Relaxed surfaces of Bi2Ir2O7 (Fd-3m)

Miller indices refer to the conventional cell with roughly a = 10.3 Å. A slab's termination, or an adsorbate's site, needn't be the most stable one. Unless it was free, the lattice is the bulk crystal's, which may come from another functional.

A (111) slab (8 Bi, 8 Ir and 28 O atoms), relaxed in r2SCAN with the first 18 atoms held:
44
Lattice="7.3069 0 0 -3.6535 6.328 0 0 0 24.9007" pbc="T T F"
O 1.827 0.683 10.739
O -0.322 4.405 10.739
O 3.976 4.405 10.739
Ir 0 0 11.222
Ir 3.653 0 11.222
Ir -1.827 3.164 11.222
Bi 1.827 3.164 11.222
O -0.322 1.923 11.705
O 3.976 1.923 11.705
O 1.827 5.645 11.705
O -1.827 3.536 13.196
O -3.331 6.142 13.196
O -0.322 6.142 13.196
O 1.827 3.164 13.459
Bi 0 2.109 14.205
Bi 3.653 2.109 14.205
Ir -1.827 5.273 14.205
Bi 1.827 5.273 14.205
O -0.341 1.913 7.366
O 3.994 1.913 7.366
O -1.827 5.273 7.436
O 1.827 5.667 7.366
Bi 1.827 1.019 8.209
Bi -0.031 4.236 8.209
Bi 3.684 4.236 8.209
Ir 5.48 1.055 8.268
O 1.827 3.164 9.042
O 3.957 0.175 9.278
O 7.004 0.175 9.278
O 5.48 2.814 9.278
O 1.827 0.729 15.135
O -0.282 4.381 15.135
O 3.935 4.381 15.135
O 5.48 1.055 15.237
O 0.282 2.272 16.646
O 3.371 2.272 16.646
O 1.827 4.948 16.646
Ir 1.827 0.985 17.052
Ir -0.06 4.254 17.052
Ir 3.714 4.254 17.052
Bi 5.48 1.055 17.344
O -1.827 3.575 17.55
O -3.298 6.123 17.55
O -0.356 6.123 17.55

A (331) slab (20 Bi, 20 Ir and 70 O atoms), relaxed in r2SCAN with the first 42 atoms held:
110
Lattice="7.3069 0 0 3.6535 15.9251 0 0 0 26.139" pbc="T T F"
O 1.827 6.681 10.995
Ir 3.653 5.867 11.187
Ir 7.307 5.867 11.187
Bi 5.48 13.83 11.187
Ir 9.134 13.83 11.187
O 5.48 5.054 11.379
O 3.331 12.646 11.797
O 7.629 12.646 11.797
O 1.827 2.539 11.971
O 5.48 2.095 12.076
Bi 3.653 0.838 12.372
Bi 7.307 0.838 12.372
O 3.976 7.47 12.355
O 6.985 7.47 12.355
Ir 5.48 8.801 12.372
Bi 9.134 8.801 12.372
O 3.976 10.132 12.39
O 6.985 10.132 12.39
O 5.48 15.506 12.669
O 9.134 15.062 12.773
O 3.331 4.955 12.948
O 7.629 4.955 12.948
O 5.48 12.548 13.366
Ir 1.827 3.772 13.558
Bi 5.48 3.772 13.558
Ir 3.653 11.734 13.558
Ir 7.307 11.734 13.558
O 9.134 10.921 13.749
O 3.331 2.588 14.168
O 7.629 2.588 14.168
O 5.48 8.406 14.342
O 1.827 7.963 14.447
Bi 3.653 6.705 14.743
Bi 7.307 6.705 14.743
O 3.331 13.337 14.726
O 7.629 13.337 14.726
Bi 5.48 14.668 14.743
Ir 9.134 14.668 14.743
O 3.976 0.074 14.76
O 6.985 0.074 14.76
O 5.48 5.448 15.039
O 1.827 5.004 15.144
O 1.827 6.352 7.291
O 5.48 6.638 7.372
Bi 5.48 13.279 7.533
Bi 3.64 5.042 7.709
Bi 7.32 5.042 7.709
O 3.321 11.821 7.725
O 7.639 11.821 7.725
O 7.671 14.403 7.713
O 10.596 14.403 7.713
Ir 9.134 13.086 7.839
O 5.48 3.717 7.903
O 1.827 3.45 8.088
O 4.001 9.038 8.286
O 6.96 9.038 8.286
O 5.48 0.771 8.728
Bi 1.827 7.88 8.761
Ir 5.48 7.887 8.831
O 5.48 15.098 8.938
Ir 7.366 15.907 8.906
Ir 10.901 15.907 8.906
O 3.95 6.686 9.401
O 7.01 6.686 9.401
O 5.48 12.371 9.408
Bi 3.693 10.797 9.65
Bi 7.267 10.797 9.65
O 9.134 12.578 9.667
Bi 5.48 2.886 9.845
O 3.328 1.63 10.004
O 7.632 1.63 10.004
Ir 1.827 2.967 9.986
O 3.335 4.29 9.992
O 7.626 4.29 9.992
O 9.134 9.793 10.227
O 5.48 9.044 10.432
O 7.594 15.032 10.623
O 10.674 15.032 10.623
O 3.94 10.849 15.251
O 7.021 10.849 15.251
O 5.48 2.475 15.674
Ir 3.668 1.664 15.889
Ir 7.293 1.664 15.889
Bi 9.134 9.827 16.049
Ir 5.48 9.913 15.994
O 1.827 0.876 16.183
O 9.134 14.216 16.631
O 3.404 3.321 16.831
O 7.556 3.321 16.831
O 4.006 9.031 16.908
O 6.954 9.031 16.908
O 5.48 14.137 16.961
Bi 5.48 4.33 17.173
Ir 1.827 4.458 17.18
Bi 3.636 12.688 17.221
Bi 7.325 12.688 17.221
O 5.48 11.278 17.393
O 1.827 7.863 17.53
O 9.134 11.409 17.543
O 4.001 0.703 17.578
O 6.959 0.703 17.578
Ir 3.648 7.312 17.606
Ir 7.312 7.312 17.606
O 5.48 6.751 17.733
O 3.242 5.501 17.907
O 7.719 5.501 17.907
Ir 9.134 15.424 18.088
Bi 5.48 15.784 18.267
O 3.359 14.329 18.731
O 7.602 14.329 18.731

A (110) slab (12 Bi, 12 Ir and 42 O atoms), relaxed in r2SCAN with the first 32 atoms held:
66
Lattice="7.3069 0 0 0 10.3336 0 0 0 25.4204" pbc="T T F"
Bi 0 0 10.883
Bi 3.653 0 10.883
O 5.48 1.292 10.883
O 1.827 1.747 10.883
O 5.48 4.331 10.883
Ir 0 5.167 10.883
Ir 3.653 5.167 10.883
O 1.827 6.003 10.883
O 5.48 8.586 10.883
O 1.827 9.042 10.883
O 0.322 3.875 12.388
O 3.331 3.875 12.388
O 3.976 6.458 12.388
O 6.985 6.458 12.388
Ir 1.827 2.583 12.71
Bi 5.48 2.583 12.71
Bi 1.827 7.75 12.71
Ir 5.48 7.75 12.71
O 0.322 1.292 13.032
O 3.331 1.292 13.032
O 3.976 9.042 13.032
O 6.985 9.042 13.032
Ir 0 0 14.537
Ir 3.653 0 14.537
O 5.48 0.836 14.537
O 1.827 3.419 14.537
O 5.48 3.875 14.537
Bi 0 5.167 14.537
Bi 3.653 5.167 14.537
O 1.827 6.458 14.537
O 5.48 6.914 14.537
O 1.827 9.498 14.537
O 5.48 3.827 7.216
O 1.827 6.507 7.216
O 1.827 3.507 7.375
Bi 0 5.167 7.383
Bi 3.653 5.167 7.383
O 5.48 6.826 7.375
O 0.351 1.39 8.841
O 3.303 1.39 8.841
O 4.004 8.944 8.841
O 6.956 8.944 8.841
Bi 5.48 2.547 8.929
Bi 1.827 7.786 8.929
Ir 1.827 2.59 9.07
Ir 5.48 7.744 9.07
O 0.303 3.926 9.365
O 3.35 3.926 9.365
O 3.957 6.408 9.365
O 7.004 6.408 9.365
O 0.252 1.397 15.823
O 3.401 1.397 15.823
O 3.906 8.936 15.823
O 7.055 8.936 15.823
Bi 5.48 2.336 16.376
Ir 1.827 2.448 16.376
Ir 5.48 7.886 16.376
Bi 1.827 7.998 16.376
O 0.415 3.316 17.32
O 3.238 3.316 17.32
O 4.069 7.018 17.32
O 6.892 7.018 17.32
O 5.48 4.607 17.462
Ir 0 5.167 17.453
Ir 3.653 5.167 17.453
O 1.827 5.727 17.462

A (100) slab (8 Bi, 8 Ir and 28 O atoms), relaxed in r2SCAN:
44
Lattice="7.3069 0 0 0 7.3069 0 0 0 24.7936" pbc="T T F"
O 5.48 3.566 7.091
Bi 1.827 5.823 7.497
Ir 5.48 2.087 7.985
O 4.018 1.038 8.26
O 6.943 1.038 8.26
O 1.827 3.854 8.291
O 3.779 5.692 8.614
O 7.182 5.692 8.614
O 1.827 7.259 9.11
Bi 0.086 3.802 9.729
Bi 3.568 3.802 9.729
Ir 0.007 7.241 9.885
Ir 3.646 7.241 9.885
O 5.48 7.259 10.67
O 0.292 1.479 11.096
O 3.361 1.479 11.096
O 5.48 3.895 11.054
O 0.329 5.824 11.203
O 3.325 5.824 11.203
O 1.827 3.678 11.524
Ir 1.827 1.822 12.337
Bi 5.48 1.86 12.288
Ir 1.827 5.475 12.456
Bi 5.48 5.513 12.505
O 1.827 0.025 13.269
O 0.329 2.171 13.591
O 3.325 2.171 13.591
O 5.48 0.242 13.739
O 0.292 5.132 13.698
O 3.361 5.132 13.698
O 5.48 3.605 14.124
Ir 0.007 3.588 14.909
Ir 3.646 3.588 14.909
Bi 0.086 0.148 15.064
Bi 3.568 0.148 15.064
O 1.827 3.605 15.684
O 3.779 2.039 16.18
O 7.182 2.039 16.18
O 1.827 0.201 16.502
O 4.018 4.692 16.534
O 6.943 4.692 16.534
Ir 5.48 5.74 16.808
Bi 1.827 2.17 17.297
O 5.48 7.219 17.703
